Relaxed crystal structures

U3P2S (P-3m1), relaxed in r2SCAN:
{"group": "P-3m1", "cell": {"a": 4.108, "c": 9.348}, "sites": [["U", "1a", 0, 0, 0], ["U", "2d", "1/3", "2/3", 0.334], ["P", "2d", "1/3", "2/3", 0.8312], ["S", "1b", 0, 0, 0.5]]}

U3PtP3 (R3m), relaxed in r2SCAN:
{"group": "R3m", "cell": {"a": 4.123, "c": 30.914}, "sites": [["U", "3a", 0, 0, 0], ["U", "3a", 0, 0, 0.4341], ["U", "3a", 0, 0, 0.5637], ["P", "3a", 0, 0, 0.7171], ["P", "3a", 0, 0, 0.2822], ["P", "3a", 0, 0, 0.1599], ["Pt", "3a", 0, 0, 0.8378]]}
